Relaxed surfaces of MoTeSe (R3m)

Miller indices refer to the conventional cell with roughly a = 3.4 Å, c = 20.2 Å. A slab's termination, or an adsorbate's site, needn't be the most stable one. Unless it was free, the lattice is the bulk crystal's, which may come from another functional.

A (0001) slab (2 Mo, 2 Se and 2 Te atoms), relaxed in r2SCAN+rVV10 with the first 2 atoms held:
6
Lattice="3.4257 0 0 -1.7129 2.9668 0 0 0 24.8173" pbc="T T F"
Te 0 0 10.743
Se 0 1.978 14.074
Se 0 0 7.292
Mo 0 1.978 8.894
Mo 1.713 0.989 15.677
Te 0 1.978 17.525

A (11-20) slab (20 Mo, 20 Se and 20 Te atoms), relaxed in r2SCAN+rVV10 with the first 30 atoms held:
60
Lattice="7.0664 0 0 -3.3215 11.3927 0 0 0 31.7086" pbc="T T F"
Mo 6.232 2.847 12.429
Se 4.143 4.298 12.429
Te 0.392 5.265 12.429
Mo 4.571 8.543 12.429
Se 2.483 9.995 12.429
Te -1.269 10.961 12.429
Mo 7.063 -0.001 14.141
Se 4.974 1.45 14.141
Te 1.223 2.417 14.141
Mo 5.402 5.695 14.141
Se 3.313 7.146 14.141
Te -0.438 8.113 14.141
Mo 6.232 2.847 15.854
Se 4.143 4.298 15.854
Te 0.392 5.265 15.854
Mo 4.571 8.543 15.854
Se 2.483 9.995 15.854
Te -1.269 10.961 15.854
Mo 7.063 -0.001 17.567
Se 4.974 1.45 17.567
Te 1.223 2.417 17.567
Mo 5.402 5.695 17.567
Se 3.313 7.146 17.567
Te -0.438 8.113 17.567
Mo 6.232 2.847 19.28
Se 4.143 4.298 19.28
Te 0.392 5.265 19.28
Mo 4.571 8.543 19.28
Se 2.483 9.995 19.28
Te -1.269 10.961 19.28
Te -0.324 2.201 6.681
Se 4.326 1.718 7.212
Se 1.847 9.396 8.12
Mo 6.126 0.22 8.426
Te -1.622 11.177 8.575
Te 0.069 5.368 8.803
Se 3.858 4.477 9.032
Mo 5.711 3.025 9.058
Mo 3.905 9.239 9.495
Te -0.694 8.229 10.419
Se 4.898 1.145 10.536
Te 1.034 2.541 10.482
Mo 5.337 5.743 10.727
Se 3.178 7.145 10.755
Mo -3.26 11.29 10.836
Mo -3.26 11.29 20.873
Mo 5.337 5.743 20.982
Se 3.178 7.145 20.953
Se 4.898 1.145 21.173
Te 1.034 2.541 21.226
Te -0.694 8.229 21.289
Mo 3.905 9.239 22.213
Mo 5.711 3.025 22.651
Se 3.858 4.477 22.677
Te 0.069 5.368 22.905
Te -1.622 11.177 23.133
Mo 6.126 0.22 23.282
Se 1.847 9.396 23.588
Se 4.326 1.718 24.497
Te -0.324 2.201 25.028

A (0 1 -1 11) slab (10 Mo, 10 Se and 10 Te atoms), relaxed in r2SCAN+rVV10 with the first 15 atoms held:
30
Lattice="3.4257 0 0 1.7129 12.8201 0 0 0 31.6394" pbc="T T F"
Se 3.426 8.01 12
Mo 3.426 10.534 12.31
Te 1.713 12.354 13.36
Se 1.713 5.492 13.57
Mo 1.713 8.017 13.88
Te 3.426 9.837 14.93
Se 3.426 2.975 15.14
Mo 3.426 5.499 15.45
Te 1.713 7.32 16.5
Se 1.713 0.458 16.709
Mo 1.713 2.982 17.02
Te 3.426 4.802 18.07
Se 1.713 10.76 18.279
Mo 3.426 0.465 18.59
Te 1.713 2.285 19.64
Se 3.426 2.609 7.245
Se 1.713 0.041 8.865
Mo 1.713 2.532 9.062
Te 3.426 4.554 9.786
Se 1.713 10.494 10.439
Mo 3.426 0.202 10.742
Te 1.713 2.097 11.716
Se 3.426 8.271 19.88
Mo 3.426 10.786 20.165
Se 1.713 5.565 21.208
Te 1.713 12.595 21.217
Mo 1.713 8.159 21.803
Te 3.426 10.041 22.802
Mo 3.426 6.21 22.866
Te 1.713 7.408 24.565

A (0 1 -1 11) slab (10 Mo, 10 Se and 10 Te atoms), relaxed in r2SCAN+rVV10 with the first 15 atoms held:
30
Lattice="3.4257 0 0 1.7129 12.8201 0 0 0 31.6394" pbc="T T F"
Se 3.426 8.01 12
Mo 3.426 10.534 12.31
Te 1.713 12.354 13.36
Se 1.713 5.492 13.57
Mo 1.713 8.017 13.88
Te 3.426 9.837 14.93
Se 3.426 2.975 15.14
Mo 3.426 5.499 15.45
Te 1.713 7.32 16.5
Se 1.713 0.458 16.709
Mo 1.713 2.982 17.02
Te 3.426 4.802 18.07
Se 1.713 10.76 18.279
Mo 3.426 0.465 18.59
Te 1.713 2.285 19.64
Se 3.426 2.688 7.284
Se 1.713 0.048 8.867
Mo 1.713 2.534 9.088
Te 3.426 4.534 9.87
Se 1.713 10.496 10.439
Mo 3.426 0.205 10.742
Te 1.713 2.097 11.737
Se 3.426 8.273 19.879
Mo 3.426 10.79 20.161
Se 1.713 5.558 21.199
Te 1.713 12.593 21.218
Mo 1.713 8.146 21.805
Te 3.426 10.04 22.798
Mo 3.426 6.225 22.852
Te 1.713 7.403 24.571

A (10-14) slab (14 Mo, 14 Se and 14 Te atoms), relaxed in r2SCAN+rVV10 with the first 20 atoms held:
42
Lattice="6.8514 0 0 0 7.853 0 0 0 32.5202" pbc="T T F"
Te 0 2.595 12.416
Te 3.426 2.595 12.416
Mo 1.713 1.491 14.204
Mo 5.139 1.491 14.204
Se 0 7.464 14.155
Se 3.426 7.464 14.155
Te 1.713 4.089 14.979
Te 5.139 4.089 14.979
Se 1.713 1.106 16.718
Se 5.139 1.106 16.718
Mo 0 2.985 16.767
Mo 3.426 2.985 16.767
Te 0 5.583 17.542
Te 3.426 5.583 17.542
Se 0 2.6 19.281
Se 3.426 2.6 19.281
Mo 1.713 4.48 19.33
Mo 5.139 4.48 19.33
Te 1.713 7.078 20.104
Te 5.139 7.078 20.104
Te 6.851 6.378 7.424
Se 3.425 4.93 7.966
Se -0.001 4.519 9.088
Mo 2.048 6.296 9.438
Mo 4.802 6.296 9.438
Te 1.737 1.015 9.712
Te 5.114 1.015 9.712
Mo 0 7.84 11.627
Mo 3.426 7.838 11.648
Se 1.72 5.927 11.788
Se 5.131 5.927 11.788
Se 1.687 4.075 21.8
Se 5.164 4.075 21.8
Mo 0 5.948 21.892
Mo 3.426 5.947 21.911
Te 3.426 0.705 22.666
Te 0 0.633 23.045
Se 3.426 5.086 24.287
Se 0 5.449 24.441
Mo 1.975 7.103 24.354
Mo 4.877 7.103 24.354
Te 3.426 0.323 26.289
